Relaxed structures: Fm-3m BaTe(100) on Pnma Sr2Ge(100)

2 cells of BaTe(100) on 1 of Sr2Ge(100), with [011] along [010]; the film is strained by +3.5% and −3.6% in the plane and +0.3% along its normal. The learned potential PET-MAD placed the film on the substrate, for up to three pairs of terminations. DFT then relaxed up to 6 Å on each side of the interface, with the rest of the substrate held and the rest of the film rigid, and the same atoms of each slab alone.

The interface (12 Ba, 12 Ge, 24 Sr and 12 Te atoms), relaxed in r2SCAN+rVV10:
60
Lattice="5.1402 0 0 0 9.5694 0 0 0 57.6" pbc="T T F"
Sr 1.286 7.729 6.958
Sr 1.284 3.782 7.441
Ge 3.856 5.863 8.189
Ge 1.287 0.982 8.662
Sr 3.858 8.996 9.313
Sr 3.861 3.115 10.289
Sr 1.289 6.472 10.651
Sr 1.285 0.746 11.817
Ge 3.855 8.595 12.518
Ge 1.285 3.81 12.575
Sr 3.855 5.537 13.341
Sr 3.855 1.677 14.423
Sr 1.285 7.893 14.725
Sr 1.285 4.032 15.806
Ge 1.285 0.974 16.63
Ge 3.855 5.759 16.573
Sr 3.855 8.817 17.397
Sr 3.855 3.108 18.478
Sr 1.285 6.461 18.78
Sr 1.285 0.753 19.861
Ge 3.855 8.595 20.628
Ge 1.285 3.81 20.685
Sr 3.855 5.537 21.452
Sr 3.855 1.677 22.533
Sr 1.285 7.893 22.835
Sr 1.285 4.032 23.916
Ge 1.285 0.974 24.74
Ge 3.855 5.759 24.683
Sr 3.855 8.792 25.488
Sr 3.855 3.128 26.581
Sr 1.284 6.417 27.067
Sr 1.284 0.594 27.948
Ge 3.855 8.612 28.647
Ge 1.284 3.725 29.123
Sr 3.854 5.79 29.879
Sr 3.854 1.896 30.159
Ba 1.285 8.559 32.867
Ba 1.284 3.793 33.122
Te 3.855 6.161 33.136
Te 3.855 1.378 33.285
Te 1.285 8.553 36.52
Te 1.285 3.779 36.62
Ba 3.855 6.181 36.616
Ba 3.855 1.367 36.673
Te 3.855 1.38 40.121
Ba 1.284 3.773 40.121
Te 3.855 6.165 40.121
Ba 1.284 8.557 40.121
Ba 3.855 1.38 43.641
Te 1.284 3.773 43.641
Ba 3.855 6.165 43.641
Te 1.284 8.557 43.641
Te 3.858 1.387 47.141
Te 3.858 6.172 47.141
Ba 1.291 3.778 47.162
Ba 1.291 8.563 47.162
Ba 3.861 1.383 50.56
Te 1.29 3.777 50.64
Ba 3.861 6.168 50.56
Te 1.29 8.562 50.64

The strained slab of Fm-3m BaTe(100) alone (12 Ba and 12 Te atoms), relaxed in r2SCAN+rVV10:
24
Lattice="5.1402 0 0 0 9.5694 0 0 0 30.72" pbc="T T F"
Te 3.857 1.382 6.599
Te 3.856 6.167 6.601
Ba 1.286 3.772 6.682
Ba 1.286 8.557 6.681
Ba 3.858 1.378 10.078
Te 1.286 3.772 10.102
Ba 3.856 6.162 10.079
Te 1.286 8.558 10.101
Te 3.852 1.376 13.602
Ba 1.282 3.768 13.602
Te 3.852 6.16 13.602
Ba 1.282 8.553 13.602
Ba 3.852 1.376 17.122
Te 1.282 3.768 17.122
Ba 3.852 6.16 17.122
Te 1.282 8.553 17.122
Te 3.856 1.383 20.622
Ba 1.288 3.774 20.643
Te 3.856 6.168 20.622
Ba 1.288 8.559 20.643
Ba 3.858 1.378 24.041
Ba 3.858 6.163 24.041
Te 1.287 3.773 24.121
Te 1.287 8.557 24.121
